BaAuF5 (P-1)

This crystal was modelled from CaAuF5 (P-1; itself a constructed crystal) by replacing Ca by Ba.

The geometry is from PBEsol (our DFT code, 420 eV cutoff) under symmetry constraints. Single-point runs followed with the hybrid HSE06 (VASP) and MVS (VASP).

Computing times, on virtual CPUs of a shared AMD EPYC server
Method | k-points | One run
PBEsol (our DFT code) | 6×5×4 | 34 s on 1 CPU
MVS (VASP) | 6×5×4 | not given
HSE06 (VASP) | 4×3×3 | not given
One run is the wall time to compute the 7-atom cell from scratch, at fixed geometry with those k-points, plus any analysis of its bands, orbitals and charges, which differs between methods. Semilocal runs correct the energies, forces and stresses of HSE06 (VASP) for a coarse k-mesh, and a single run's time leaves them out.

The cell's proportions changed by 41% as it relaxed. MVS is the meta-GGA “made very simple”, a forerunner of SCAN. The HSE06 k-mesh is coarse, which can put its gap about 0.05 eV off.

data_BaAuF5
_symmetry_space_group_name_H-M 'P-1'
_symmetry_Int_Tables_number 2
_cell_length_a 4.883
_cell_length_b 4.902
_cell_length_c 6.305
_cell_angle_alpha 75.09
_cell_angle_beta 69.61
_cell_angle_gamma 84.11
loop_
_atom_site_label
_atom_site_fract_x
_atom_site_fract_y
_atom_site_fract_z
F1 0.5 0 0
F2 0.7814 0.4379 0.2125
F3 0.2405 0.2121 0.528
Ba1 0 0 0
Au1 0.5 0.5 0.5

Ba has 8 F at 2.44 to 2.87 Å; Au has 4 F at 1.93 Å.

Property | Method and value
Band gap (eV) | PBEsol gives 1.71, HSE06 gives 3.54, MVS gives 2.27
Formation energy (eV/atom) | PBEsol gives −2.271
Volume per atom (Å³) | PBEsol gives 19.53
Bulk modulus (GPa) | PBEsol gives 15
Mean electronic permittivity | PBEsol gives 2.37
Shear modulus (GPa) | PBEsol gives 8
Debye temperature from elasticity (K) | PBEsol gives 156
Highest TO phonon at Γ (cm⁻¹) | PBEsol gives 582

In PBEsol the gap is nearly direct; the valence edge is mainly F p; the conduction edge is mainly Au d and F p. PBEsol in the program VASP has no result, as its relaxation didn't settle in 14 steps. Local-orbital WC in the program SIESTA has no result, as its relaxation didn't settle in 14 steps.

At 0 K, PBEsol finds it unstable, with imaginary vibration at the zone centre (down to 46i cm⁻¹).